Relaxed structures: SrCoF6

A uniaxial stress strained SrCoF6 along [1-100]. Positive strain is tensile. Indices refer to the conventional cell of the ordered crystal (R-3m). The atoms and the rest of the lattice relaxed, so that the only stress is the imposed one.

SrCoF6 (R-3m), +0.75% uniaxial strain along [1-100], spin-polarized, relaxed in r2SCAN:
{"group": "C2/m", "cell": {"a": 6.173, "b": 7.102, "c": 4.737, "beta": 103.34}, "sites": [["Co", "2d", 0, 0.5, 0.5], ["F", "4i", 0.2187, 0, 0.5717], ["F", "8j", 0.1021, 0.3207, 0.7816], ["Sr", "2a", 0, 0, 0]]}

SrCoF6 (R-3m), +0.75% uniaxial strain along [1-100], spin-polarized, relaxed in PBEsol (doubtful):
{"group": "C2/m", "cell": {"a": 6.046, "b": 7.063, "c": 4.68, "beta": 104.81}, "sites": [["Co", "2d", 0, 0.5, 0.5], ["F", "4i", 0.2224, 0, 0.5665], ["F", "8j", 0.1034, 0.3256, 0.7779], ["Sr", "2a", 0, 0, 0]]}

SrCoF6 (R-3m), +1.5% uniaxial strain along [1-100], spin-polarized, relaxed in r2SCAN:
{"group": "C2/m", "cell": {"a": 6.193, "b": 7.073, "c": 4.762, "beta": 103.79}, "sites": [["Co", "2d", 0, 0.5, 0.5], ["F", "4i", 0.2188, 0, 0.5672], ["F", "8j", 0.1011, 0.32, 0.7817], ["Sr", "2a", 0, 0, 0]]}

SrCoF6 (R-3m), +1.5% uniaxial strain along [1-100], spin-polarized, relaxed in PBEsol (doubtful):
{"group": "C2/m", "cell": {"a": 6.066, "b": 7.033, "c": 4.705, "beta": 105.25}, "sites": [["Co", "2d", 0, 0.5, 0.5], ["F", "4i", 0.2228, 0, 0.563], ["F", "8j", 0.1029, 0.3249, 0.778], ["Sr", "2a", 0, 0, 0]]}

SrCoF6 (R-3m), +2.25% uniaxial strain along [1-100], spin-polarized, relaxed in r2SCAN:
{"group": "C2/m", "cell": {"a": 6.213, "b": 7.044, "c": 4.788, "beta": 104.21}, "sites": [["Co", "2d", 0, 0.5, 0.5], ["F", "4i", 0.2188, 0, 0.5627], ["F", "8j", 0.1002, 0.3193, 0.7818], ["Sr", "2a", 0, 0, 0]]}

SrCoF6 (R-3m), +2.25% uniaxial strain along [1-100], spin-polarized, relaxed in PBEsol (doubtful):
{"group": "C2/m", "cell": {"a": 6.085, "b": 7.004, "c": 4.731, "beta": 105.67}, "sites": [["Co", "2d", 0, 0.5, 0.5], ["F", "4i", 0.2231, 0, 0.5595], ["F", "8j", 0.1023, 0.3243, 0.778], ["Sr", "2a", 0, 0, 0]]}

SrCoF6 (R-3m), +2.25% uniaxial strain along [1-100], other dimensions held, spin-polarized, relaxed in r2SCAN:
{"group": "C2/m", "cell": {"a": 6.219, "b": 7.131, "c": 4.792, "beta": 104.08}, "sites": [["Co", "2d", 0, 0.5, 0.5], ["F", "4i", 0.2194, 0, 0.5656], ["F", "8j", 0.1011, 0.3211, 0.7808], ["Sr", "2a", 0, 0, 0]]}

SrCoF6 (R-3m), +2.25% uniaxial strain along [1-100], other dimensions held, spin-polarized, relaxed in PBEsol (doubtful):
{"group": "C2/m", "cell": {"a": 6.092, "b": 7.09, "c": 4.735, "beta": 105.53}, "sites": [["Co", "2d", 0, 0.5, 0.5], ["F", "4i", 0.2235, 0, 0.5614], ["F", "8j", 0.1031, 0.3261, 0.7771], ["Sr", "2a", 0, 0, 0]]}
